Relaxed crystal structures

In4ZrSe2S6 (R3m), relaxed in r2SCAN+rVV10:
{"group": "R3m", "cell": {"a": 7.657, "c": 18.608}, "sites": [["Zr", "3a", 0, 0, 0], ["In", "9b", 0.8226, 0.1774, 0.1841], ["In", "3a", 0, 0, 0.3987], ["Se", "3a", 0, 0, 0.2582], ["Se", "3a", 0, 0, 0.7619], ["S", "9b", 0.8188, 0.1812, 0.4338], ["S", "9b", 0.1712, 0.8288, 0.6009]]}

NaInSn2Se2S4 (C2/m), relaxed in r2SCAN+rVV10:
{"group": "C2/m", "cell": {"a": 6.515, "b": 11.237, "c": 7.372, "beta": 111.39}, "sites": [["In", "2b", 0, 0.5, 0], ["Sn", "4g", 0, 0.1675, 0], ["Na", "2c", 0, 0, 0.5], ["Se", "4i", 0.2556, 0, 0.2367], ["S", "8j", 0.2576, 0.3308, 0.208]]}

NaScTi2Se2S4 (C2/m), relaxed in r2SCAN+rVV10:
{"group": "C2/m", "cell": {"a": 6.197, "b": 10.722, "c": 7.303, "beta": 111.36}, "sites": [["Sc", "2b", 0, 0.5, 0], ["Ti", "4g", 0, 0.1703, 0], ["Na", "2c", 0, 0, 0.5], ["Se", "4i", 0.2502, 0, 0.2285], ["S", "8j", 0.2619, 0.3266, 0.2024]]}

NaScTi2Se2S4 (C2/m), relaxed in r2SCAN:
{"group": "C2/m", "cell": {"a": 6.22, "b": 10.761, "c": 7.464, "beta": 110.93}, "sites": [["Sc", "2b", 0, 0.5, 0], ["Ti", "4g", 0, 0.1707, 0], ["Na", "2c", 0, 0, 0.5], ["Se", "4i", 0.2461, 0, 0.2226], ["S", "8j", 0.2598, 0.3271, 0.1969]]}

Cd2In8SnSe3S13 (R3m), relaxed in r2SCAN+rVV10:
{"group": "R3m", "cell": {"a": 7.658, "c": 37.736}, "sites": [["Sn", "3a", 0, 0, 0.9945], ["In", "3a", 0, 0, 0.5013], ["In", "9b", 0.1735, 0.8265, 0.0833], ["In", "9b", 0.1705, 0.8295, 0.584], ["In", "3a", 0, 0, 0.6858], ["Cd", "3a", 0, 0, 0.186], ["Cd", "3a", 0, 0, 0.8131], ["S", "3a", 0, 0, 0.1175], ["S", "3a", 0, 0, 0.3787], ["S", "3a", 0, 0, 0.6209], ["S", "3a", 0, 0, 0.8792], ["S", "9b", 0.179, 0.821, 0.2103], ["S", "9b", 0.1784, 0.8216, 0.7088], ["Se", "9b", 0.8365, 0.1635, 0.2928], ["S", "9b", 0.8219, 0.1781, 0.791]]}

Hg2In8SnSe3S13 (R3m), relaxed in r2SCAN+rVV10:
{"group": "R3m", "cell": {"a": 7.666, "c": 37.766}, "sites": [["Sn", "3a", 0, 0, 0.9945], ["In", "3a", 0, 0, 0.5012], ["In", "9b", 0.1734, 0.8266, 0.0831], ["In", "9b", 0.1704, 0.8296, 0.5842], ["In", "3a", 0, 0, 0.6859], ["Hg", "3a", 0, 0, 0.1858], ["Hg", "3a", 0, 0, 0.8133], ["S", "3a", 0, 0, 0.1171], ["S", "3a", 0, 0, 0.3786], ["S", "3a", 0, 0, 0.621], ["S", "3a", 0, 0, 0.8796], ["S", "9b", 0.1799, 0.8201, 0.2105], ["S", "9b", 0.1785, 0.8215, 0.7087], ["Se", "9b", 0.8365, 0.1635, 0.2929], ["S", "9b", 0.8212, 0.1788, 0.7908]]}

Hg2In8SnSe3S13 (R3m), relaxed in r2SCAN:
{"group": "R3m", "cell": {"a": 7.705, "c": 37.964}, "sites": [["Sn", "3a", 0, 0, 0.9945], ["In", "3a", 0, 0, 0.5011], ["In", "9b", 0.1732, 0.8268, 0.0833], ["In", "9b", 0.1704, 0.8296, 0.5841], ["In", "3a", 0, 0, 0.6859], ["Hg", "3a", 0, 0, 0.1863], ["Hg", "3a", 0, 0, 0.8134], ["S", "3a", 0, 0, 0.1171], ["S", "3a", 0, 0, 0.3794], ["S", "3a", 0, 0, 0.621], ["S", "3a", 0, 0, 0.8796], ["S", "9b", 0.1804, 0.8196, 0.2105], ["S", "9b", 0.1785, 0.8215, 0.7087], ["Se", "9b", 0.8352, 0.1648, 0.2926], ["S", "9b", 0.821, 0.179, 0.7908]]}

Hg2In8SnSe3S13 (Cm), relaxed in r2SCAN+rVV10:
{"group": "Cm", "cell": {"a": 13.314, "b": 7.671, "c": 13.278, "beta": 109.43}, "sites": [["Sn", "2a", 0.9978, 0, 0.9921], ["In", "2a", 0.4984, 0, 0.4975], ["In", "2a", 0.2545, 0, 0.2449], ["In", "4b", 0.9963, 0.2585, 0.245], ["In", "2a", 0.758, 0, 0.7578], ["In", "4b", 0.5003, 0.2595, 0.7591], ["Hg", "2a", 0.6874, 0, 0.0574], ["In", "2a", 0.1869, 0, 0.5595], ["Hg", "2a", 0.8129, 0, 0.4385], ["S", "2a", 0.1209, 0, 0.3609], ["Se", "2a", 0.374, 0, 0.1201], ["S", "2a", 0.6182, 0, 0.8547], ["S", "2a", 0.88, 0, 0.6398], ["S", "2a", 0.3868, 0, 0.6286], ["S", "4b", 0.1204, 0.2651, 0.6291], ["S", "2a", 0.8915, 0, 0.1294], ["S", "4b", 0.6195, 0.2726, 0.1277], ["S", "2a", 0.1174, 0, 0.8779], ["Se", "4b", 0.3751, 0.2454, 0.8812], ["S", "2a", 0.6115, 0, 0.3706], ["S", "4b", 0.8797, 0.268, 0.3699]]}

CdIn2Sn2Se2S6 (Imm2), relaxed in r2SCAN+rVV10:
{"group": "Imm2", "cell": {"a": 7.624, "b": 7.593, "c": 10.735}, "sites": [["Cd", "2a", 0, 0, 0], ["Sn", "4c", 0.2413, 0, 0.6322], ["In", "4d", 0, 0.2371, 0.3923], ["S", "4c", 0.2445, 0, 0.3975], ["Se", "4d", 0, 0.2551, 0.6467], ["S", "4c", 0.2746, 0, 0.8726], ["S", "4d", 0, 0.2699, 0.1436]]}

In4SnSe2S6 (Cm), relaxed in r2SCAN:
{"group": "Cm", "cell": {"a": 13.249, "b": 7.61, "c": 7.675, "beta": 125.37}, "sites": [["Sn", "2a", 0, 0, 0], ["In", "2a", -0.0029, 0, 0.5285], ["In", "4b", 0.266, 0.2675, 0.5327], ["In", "2a", 0.376, 0, 0.1334], ["S", "2a", 0.2442, 0, 0.7357], ["S", "2a", 0.7613, 0, 0.2894], ["S", "2a", 0.2476, 0, 0.2812], ["S", "4b", 0.5149, 0.2686, 0.279], ["S", "2a", 0.7674, 0, 0.7821], ["Se", "4b", 0.5154, 0.2421, 0.7883]]}

In4SnSe2S6 (Cm), relaxed in r2SCAN+rVV10:
{"group": "Cm", "cell": {"a": 13.17, "b": 7.57, "c": 7.632, "beta": 125.36}, "sites": [["Sn", "2a", 0, 0, 0], ["In", "2a", 0.997, 0, 0.5285], ["In", "4b", 0.2659, 0.2678, 0.532], ["In", "2a", 0.3758, 0, 0.1324], ["S", "2a", 0.244, 0, 0.7348], ["S", "2a", 0.7602, 0, 0.2855], ["S", "2a", 0.2478, 0, 0.281], ["S", "4b", 0.5147, 0.2684, 0.2786], ["S", "2a", 0.7662, 0, 0.7822], ["Se", "4b", 0.5163, 0.2403, 0.7888]]}

In4SnSe2S6 (Pmma), relaxed in r2SCAN+rVV10:
{"group": "Pmma", "cell": {"a": 7.658, "b": 7.665, "c": 10.789}, "sites": [["Sn", "2a", 0, 0, 0], ["In", "2d", 0, 0.5, 0.5], ["In", "4k", 0.25, 0.2717, 0.2481], ["In", "2e", 0.25, 0, 0.6324], ["S", "4i", 0.0222, 0, 0.243], ["S", "4k", 0.25, 0.2574, 0.4946], ["S", "4j", 0.5079, 0.5, 0.7352], ["Se", "4k", 0.25, 0.2458, 0.9966]]}

In4SnSe2S6 (Cm), relaxed in r2SCAN+rVV10:
{"group": "Cm", "cell": {"a": 13.225, "b": 7.618, "c": 13.199, "beta": 108.93}, "sites": [["Sn", "2a", 0, 0, 0], ["Sn", "2a", 0.7514, 0, 0.7586], ["In", "2a", 0.4967, 0, 0.4934], ["In", "2a", 0.2435, 0, 0.2298], ["In", "4b", 0.9933, 0.2494, 0.2297], ["In", "4b", 0.5015, 0.2523, 0.7606], ["In", "2a", 0.1883, 0, 0.5539], ["In", "2a", 0.8087, 0, 0.4331], ["S", "2a", 0.1198, 0, 0.3576], ["S", "2a", 0.8739, 0, 0.6331], ["S", "2a", 0.3778, 0, 0.1316], ["S", "2a", 0.6203, 0, 0.8588], ["S", "2a", 0.3872, 0, 0.6259], ["S", "4b", 0.1206, 0.2663, 0.6258], ["S", "2a", 0.6108, 0, 0.3669], ["S", "4b", 0.8776, 0.2642, 0.3671], ["S", "2a", 0.8816, 0, 0.1208], ["S", "2a", 0.1115, 0, 0.8697], ["Se", "4b", 0.6241, 0.2434, 0.1135], ["Se", "4b", 0.3667, 0.2471, 0.8739]]}
